Relaxed structures: Cmcm ScGe2(010) on R-3m Ba3V2O8(01-12)

6 cells of ScGe2(010) on 2 of Ba3V2O8(01-12), with [100] along [01-1-1]; the film is strained by +1.5% and +1.3% in the plane and −1.1% along its normal. The learned potential PET-MAD placed the film on the substrate, for up to three pairs of terminations. DFT then relaxed up to 6 Å on each side of the interface, with the rest of the substrate held and the rest of the film rigid, and the same atoms of each slab alone.

The interface (24 Ba, 48 Ge, 64 O, 24 Sc and 16 V atoms), relaxed in r2SCAN+rVV10:
176
Lattice="0 7.8337 0 -11.5015 0 0 0 0 46.08" pbc="T T F"
O -5.763 6.183 6.823
O -0.013 6.183 6.823
Ba -8.633 5.485 7.392
Ba -2.883 5.485 7.392
O -5.784 1.034 7.632
O -0.033 1.034 7.632
V -5.761 7.279 8.115
V -0.01 7.279 8.115
O -10.039 3.849 8.924
O -4.289 3.849 8.924
O -7.213 3.852 8.928
O -1.462 3.852 8.928
O -10.054 7.022 9.062
O -7.199 7.007 9.083
O -4.303 7.022 9.062
O -1.448 7.007 9.083
Ba -8.619 1.533 9.154
Ba -2.868 1.533 9.154
V -5.751 3.64 9.801
V 0 3.64 9.801
O -5.75 2.114 10.56
O 0.001 2.114 10.56
Ba -8.625 5.387 10.909
Ba -2.874 5.387 10.909
O -5.751 4.824 11.048
O 0 4.824 11.048
O -8.628 0.279 11.48
O -2.877 0.279 11.48
Ba -5.75 7.557 11.637
Ba 0.001 7.557 11.637
O -8.625 3.012 11.977
O -2.874 3.012 11.977
V -8.626 1.482 12.703
V -2.875 1.482 12.703
O -10.025 5.928 13.396
O -7.227 5.928 13.396
O -4.274 5.928 13.396
O -1.476 5.928 13.396
Ba -5.751 3.612 13.539
Ba 0 3.612 13.539
O -10.025 1.297 13.681
O -7.227 1.297 13.681
O -4.274 1.297 13.681
O -1.476 1.297 13.681
V -8.626 5.742 14.375
V -2.875 5.742 14.375
O -8.626 4.199 15.097
O -2.875 4.199 15.097
Ba -5.751 7.494 15.388
Ba 0 7.494 15.388
O -8.626 6.955 15.591
O -2.875 6.955 15.591
O -5.751 2.38 15.997
O 0 2.38 15.997
Ba -8.626 1.841 16.2
Ba -2.875 1.841 16.2
O -5.751 5.136 16.491
O 0 5.136 16.491
V -5.751 3.593 17.213
V 0 3.593 17.213
O -10.102 0.205 17.907
O -7.15 0.205 17.907
O -4.352 0.205 17.907
O -1.399 0.205 17.907
Ba -8.626 5.723 18.05
Ba -2.875 5.723 18.05
O -10.102 3.407 18.192
O -7.15 3.407 18.192
O -4.352 3.407 18.192
O -1.399 3.407 18.192
V -5.751 0.019 18.886
V 0 0.019 18.886
O -5.749 6.295 19.551
O -0.001 6.31 19.604
Ba -8.601 1.742 19.988
Ba -2.901 1.738 19.986
O -5.748 1.194 20.139
O -0.004 1.229 20.132
O -8.678 4.461 20.483
O -2.819 4.461 20.487
Ba 0 3.94 20.636
Ba -5.747 3.959 20.63
O -8.829 7.207 21.039
O -2.666 7.207 21.062
V -2.82 5.646 21.737
V -8.676 5.653 21.725
O -7.259 2.26 22.446
O -4.227 2.259 22.447
Ba -0.003 7.66 22.385
O -7.173 5.534 22.516
O -4.324 5.526 22.525
Ba -5.745 7.804 22.633
O -1.41 5.34 22.667
O -10.086 5.353 22.657
O -9.975 2.005 22.914
O -1.518 2.001 22.966
V -8.426 1.976 23.69
V -3.081 1.981 23.71
Ba -5.762 4.021 24.059
Ba -11.466 3.809 24.253
O -7.915 0.479 24.449
O -3.61 0.484 24.459
O -8.267 3.339 24.776
O -3.277 3.341 24.789
Sc -7.764 7.79 26.461
Sc -3.78 7.791 26.468
Sc -7.868 3.752 26.756
Sc -3.678 3.753 26.766
Ge -5.772 5.789 26.949
Ge -5.773 1.845 27.102
Sc -0.024 7.71 27.058
Ge -9.637 5.795 27.167
Ge -1.911 5.796 27.177
Ge -9.688 1.806 27.317
Ge -1.86 1.806 27.327
Sc -0.026 3.811 27.393
Ge -7.635 5.791 28.811
Ge -3.915 5.792 28.818
Ge -7.645 1.818 28.896
Ge -3.905 1.818 28.902
Ge -0.022 5.805 29.225
Ge -0.021 1.796 29.281
Sc -5.775 3.824 29.568
Sc -9.527 7.7 29.623
Sc -5.775 7.702 29.551
Sc -2.02 7.7 29.625
Sc -9.513 3.816 29.66
Sc -2.033 3.816 29.662
Ge -9.607 1.842 31.787
Ge -5.774 1.842 31.787
Ge -1.94 1.842 31.787
Ge -7.691 3.801 31.818
Ge -3.857 3.801 31.818
Ge -0.023 3.801 31.818
Ge -9.607 5.759 31.787
Ge -5.774 5.759 31.787
Ge -1.94 5.759 31.787
Ge -7.691 7.717 31.818
Ge -3.857 7.717 31.818
Ge -0.023 7.717 31.818
Sc -7.691 1.842 33.993
Sc -3.857 1.842 33.993
Sc -0.023 1.842 33.993
Sc -7.691 5.759 33.993
Sc -3.857 5.759 33.993
Sc -0.023 5.759 33.993
Ge -9.607 3.801 34.658
Ge -5.774 3.801 34.658
Ge -1.94 3.801 34.658
Ge -9.607 7.718 34.658
Ge -5.774 7.718 34.658
Ge -1.94 7.718 34.658
Ge -7.69 3.802 36.392
Ge -3.857 3.802 36.392
Ge -0.023 3.802 36.392
Ge -7.69 7.719 36.392
Ge -3.857 7.719 36.392
Ge -0.023 7.719 36.392
Sc -9.61 1.842 36.906
Sc -5.776 1.842 36.906
Sc -1.942 1.842 36.906
Sc -9.61 5.759 36.906
Sc -5.776 5.759 36.906
Sc -1.942 5.759 36.906
Ge -9.602 3.811 39.148
Ge -5.768 3.811 39.148
Ge -1.934 3.811 39.148
Ge -9.602 7.728 39.148
Ge -5.768 7.728 39.148
Ge -1.934 7.728 39.148
Ge -7.694 1.839 39.155
Ge -3.86 1.839 39.155
Ge -0.026 1.839 39.155
Ge -7.694 5.755 39.155
Ge -3.86 5.755 39.155
Ge -0.026 5.755 39.155

The strained slab of Cmcm ScGe2(010) alone (48 Ge and 24 Sc atoms), relaxed in r2SCAN+rVV10:
72
Lattice="0 7.8337 0 -11.5015 0 0 0 0 25.6" pbc="T T F"
Sc -7.686 3.768 6.716
Sc -3.852 3.768 6.716
Sc -0.018 3.769 6.716
Sc -7.686 7.686 6.716
Sc -3.852 7.686 6.716
Sc -0.018 7.686 6.716
Ge -9.603 1.81 6.949
Ge -5.769 1.81 6.948
Ge -1.935 1.81 6.949
Ge -9.603 5.727 6.948
Ge -5.769 5.727 6.949
Ge -1.935 5.727 6.949
Ge -7.686 1.81 8.816
Ge -3.853 1.81 8.816
Ge -0.019 1.81 8.816
Ge -7.686 5.727 8.816
Ge -3.852 5.727 8.815
Ge -0.018 5.727 8.816
Sc -9.603 3.769 9.395
Sc -5.769 3.769 9.395
Sc -1.935 3.769 9.395
Sc -9.603 7.685 9.395
Sc -5.769 7.685 9.395
Sc -1.935 7.685 9.395
Ge -9.602 1.81 11.561
Ge -5.768 1.81 11.561
Ge -1.934 1.81 11.561
Ge -7.685 3.768 11.591
Ge -3.851 3.768 11.591
Ge -0.018 3.768 11.591
Ge -9.602 5.727 11.561
Ge -5.768 5.727 11.561
Ge -1.934 5.727 11.561
Ge -7.685 7.685 11.591
Ge -3.851 7.685 11.591
Ge -0.018 7.685 11.591
Sc -7.685 1.81 13.767
Sc -3.852 1.81 13.767
Sc -0.018 1.81 13.767
Sc -7.685 5.727 13.767
Sc -3.852 5.727 13.767
Sc -0.018 5.727 13.767
Ge -9.602 3.769 14.431
Ge -5.768 3.769 14.431
Ge -1.934 3.769 14.431
Ge -9.602 7.686 14.431
Ge -5.768 7.686 14.431
Ge -1.934 7.686 14.431
Ge -7.685 3.77 16.166
Ge -3.851 3.77 16.166
Ge -0.017 3.77 16.166
Ge -7.685 7.687 16.166
Ge -3.851 7.687 16.166
Ge -0.017 7.687 16.166
Sc -9.604 1.81 16.679
Sc -5.771 1.81 16.679
Sc -1.937 1.81 16.679
Sc -9.604 5.727 16.679
Sc -5.771 5.727 16.679
Sc -1.937 5.727 16.679
Ge -7.689 1.807 18.928
Ge -3.855 1.807 18.928
Ge -0.021 1.807 18.928
Ge -9.596 3.779 18.922
Ge -5.762 3.779 18.922
Ge -1.929 3.779 18.922
Ge -7.689 5.723 18.928
Ge -3.855 5.723 18.928
Ge -0.021 5.723 18.928
Ge -9.596 7.696 18.922
Ge -5.762 7.696 18.922
Ge -1.929 7.696 18.922

The interface (24 Ba, 48 Ge, 64 O, 24 Sc and 16 V atoms), relaxed in r2SCAN+rVV10:
176
Lattice="0 7.8337 0 -11.5015 0 0 0 0 46.08" pbc="T T F"
O -5.763 6.183 6.906
O -0.013 6.183 6.906
Ba -8.633 5.485 7.475
Ba -2.883 5.485 7.475
O -5.784 1.034 7.715
O -0.033 1.034 7.715
V -5.761 7.279 8.197
V -0.01 7.279 8.197
O -10.039 3.849 9.006
O -4.289 3.849 9.006
O -7.213 3.852 9.011
O -1.462 3.852 9.011
O -10.054 7.022 9.144
O -4.303 7.022 9.144
Ba -8.619 1.533 9.236
Ba -2.868 1.533 9.236
O -7.199 7.007 9.166
O -1.448 7.007 9.166
V -5.751 3.64 9.883
V 0 3.64 9.883
O -5.75 2.114 10.642
O 0.001 2.114 10.642
Ba -8.625 5.387 10.991
Ba -2.874 5.387 10.991
O -5.751 4.824 11.13
O 0 4.824 11.13
O -8.628 0.279 11.562
O -2.877 0.279 11.562
Ba -5.75 7.557 11.72
Ba 0.001 7.557 11.72
O -8.625 3.012 12.059
O -2.874 3.012 12.059
V -8.626 1.482 12.785
V -2.875 1.482 12.785
O -10.025 5.928 13.479
O -7.227 5.928 13.479
O -4.274 5.928 13.479
O -1.476 5.928 13.479
Ba -5.751 3.612 13.621
Ba 0 3.612 13.621
O -10.025 1.297 13.764
O -7.227 1.297 13.764
O -4.274 1.297 13.764
O -1.476 1.297 13.764
V -8.626 5.742 14.458
V -2.875 5.742 14.458
O -8.626 4.199 15.18
O -2.875 4.199 15.18
Ba -5.751 7.494 15.471
Ba 0 7.494 15.471
O -8.626 6.955 15.674
O -2.875 6.955 15.674
O -5.751 2.38 16.08
O 0 2.38 16.08
Ba -8.626 1.841 16.283
Ba -2.875 1.841 16.283
O -5.751 5.136 16.574
O 0 5.136 16.574
V -5.751 3.593 17.296
V 0 3.593 17.296
O -10.102 0.205 17.99
O -7.15 0.205 17.99
O -4.352 0.205 17.99
O -1.399 0.205 17.99
Ba -8.626 5.723 18.132
Ba -2.875 5.723 18.132
O -10.102 3.407 18.275
O -7.15 3.407 18.275
O -4.352 3.407 18.275
O -1.399 3.407 18.275
V -5.751 0.019 18.969
V 0 0.019 18.969
O -11.476 6.31 19.662
O -5.782 6.308 19.66
Ba -8.636 1.763 20.033
Ba -2.87 1.758 19.954
O -11.484 1.21 20.212
O -5.776 1.204 20.216
O -2.86 4.431 20.565
O -8.643 4.534 20.623
Ba -5.777 3.963 20.747
Ba -11.496 3.963 20.784
O -2.871 7.139 20.852
O -8.671 7.285 21.256
V -2.876 5.683 21.731
V -8.65 5.701 21.896
O -1.468 2.344 22.544
O -4.292 2.36 22.499
O -4.346 5.494 22.596
Ba -5.715 7.764 22.605
Ba -0.015 7.778 22.608
O -7.277 2.262 22.693
O -10.04 2.356 22.657
O -7.179 5.48 22.743
O -1.435 5.502 22.652
O -10.099 5.461 22.776
V -2.895 1.95 23.412
O -2.946 0.311 23.587
V -8.681 2.204 23.658
Ba -5.663 3.939 24.302
Ba -0.173 4.02 24.448
O -8.814 0.672 24.476
O -8.668 3.496 24.837
O -2.932 2.864 24.939
Ge -3.376 6.319 25.808
Ge -0.817 0.696 26.203
Ge -8.692 0.5 26.405
Ge -8.444 4.107 26.677
Ge -6.628 6.04 26.694
Ge -4.546 0.444 26.8
Ge -6.58 1.855 26.836
Ge -2.753 2.275 26.779
Ge -9.989 6.112 26.797
Ge -10.496 2.068 27.139
Ge -1.026 6.149 27.065
Ge -4.54 4.736 27.367
Sc -2.688 0.008 28.871
Sc -6.602 3.86 28.909
Sc -6.473 0.002 28.976
Sc -10.319 4.005 28.982
Sc -10.449 7.825 28.989
Sc -2.658 3.914 29.058
Ge -8.469 1.919 29.642
Ge -0.766 1.981 29.644
Ge -8.43 5.912 29.592
Ge -4.597 1.973 29.686
Ge -4.599 5.901 29.732
Ge -0.802 5.884 29.717
Ge -10.363 1.973 31.354
Ge -6.529 1.973 31.354
Ge -2.695 1.973 31.354
Ge -10.363 5.889 31.354
Ge -6.529 5.889 31.354
Ge -2.695 5.889 31.354
Sc -8.446 0.014 32.02
Sc -4.612 0.014 32.02
Sc -0.779 0.014 32.02
Sc -8.446 3.931 32.02
Sc -4.612 3.931 32.02
Sc -0.779 3.931 32.02
Ge -10.363 0.014 34.225
Ge -6.529 0.014 34.225
Ge -2.695 0.014 34.225
Ge -8.446 1.972 34.195
Ge -4.612 1.972 34.195
Ge -0.778 1.972 34.195
Ge -10.363 3.931 34.225
Ge -6.529 3.931 34.225
Ge -2.695 3.931 34.225
Ge -8.446 5.889 34.195
Ge -4.612 5.889 34.195
Ge -0.778 5.889 34.195
Sc -10.365 1.967 36.367
Sc -6.531 1.967 36.367
Sc -2.697 1.967 36.367
Sc -10.365 5.884 36.367
Sc -6.531 5.884 36.367
Sc -2.697 5.884 36.367
Ge -8.447 0.011 37.075
Ge -4.613 0.011 37.075
Ge -0.779 0.011 37.075
Ge -8.447 3.928 37.075
Ge -4.613 3.928 37.075
Ge -0.779 3.928 37.075
Ge -10.368 0.015 38.916
Ge -6.534 0.015 38.916
Ge -2.7 0.015 38.916
Ge -10.368 3.931 38.916
Ge -6.534 3.931 38.916
Ge -2.7 3.931 38.916
Sc -8.451 1.973 39.106
Sc -4.618 1.973 39.106
Sc -0.784 1.973 39.106
Sc -8.451 5.89 39.106
Sc -4.618 5.89 39.106
Sc -0.784 5.89 39.106

The strained slab of Cmcm ScGe2(010) alone (48 Ge and 24 Sc atoms), relaxed in r2SCAN+rVV10:
72
Lattice="0 7.8337 0 -11.5015 0 0 0 0 25.6" pbc="T T F"
Ge -8.763 0.193 6.43
Ge -0.642 4.109 6.415
Ge -4.517 0.191 6.588
Ge -10.454 2.147 6.648
Ge -4.878 4.107 6.592
Ge -10.453 6.07 6.648
Ge -0.925 0.192 6.668
Ge -2.771 1.981 6.665
Ge -6.629 2.321 6.663
Ge -8.469 4.109 6.666
Ge -6.627 5.896 6.663
Ge -2.769 6.235 6.664
Sc -6.653 0.191 8.576
Sc -2.745 4.108 8.58
Sc -10.464 0.191 8.883
Sc -10.438 4.108 8.872
Sc -2.779 0.191 9.02
Sc -6.62 4.108 9.022
Ge -4.699 2.15 9.447
Ge -4.699 6.066 9.446
Ge -0.87 2.148 9.467
Ge -8.53 2.151 9.467
Ge -8.53 6.065 9.467
Ge -0.87 6.068 9.467
Ge -10.45 2.15 11.174
Ge -6.617 2.15 11.174
Ge -2.783 2.15 11.174
Ge -10.45 6.067 11.174
Ge -6.617 6.067 11.174
Ge -2.783 6.067 11.174
Sc -8.534 0.192 11.839
Sc -4.7 0.192 11.839
Sc -0.866 0.192 11.839
Sc -8.534 4.108 11.839
Sc -4.7 4.108 11.839
Sc -0.866 4.108 11.839
Ge -10.45 0.191 14.044
Ge -6.617 0.191 14.044
Ge -2.783 0.191 14.044
Ge -8.533 2.149 14.014
Ge -4.699 2.149 14.014
Ge -0.866 2.149 14.014
Ge -10.45 4.108 14.044
Ge -6.617 4.108 14.044
Ge -2.783 4.108 14.044
Ge -8.533 6.066 14.014
Ge -4.699 6.066 14.014
Ge -0.866 6.066 14.014
Sc -10.453 2.144 16.186
Sc -6.619 2.144 16.186
Sc -2.785 2.144 16.186
Sc -10.453 6.061 16.186
Sc -6.619 6.061 16.186
Sc -2.785 6.061 16.186
Ge -8.534 0.188 16.894
Ge -4.701 0.188 16.894
Ge -0.867 0.188 16.894
Ge -8.534 4.105 16.894
Ge -4.701 4.105 16.894
Ge -0.867 4.105 16.894
Ge -10.456 0.192 18.735
Ge -6.622 0.192 18.735
Ge -2.788 0.192 18.735
Ge -10.456 4.108 18.735
Ge -6.622 4.108 18.735
Ge -2.788 4.108 18.735
Sc -8.539 2.151 18.925
Sc -4.705 2.151 18.925
Sc -0.871 2.151 18.925
Sc -8.539 6.067 18.925
Sc -4.705 6.067 18.925
Sc -0.871 6.067 18.925
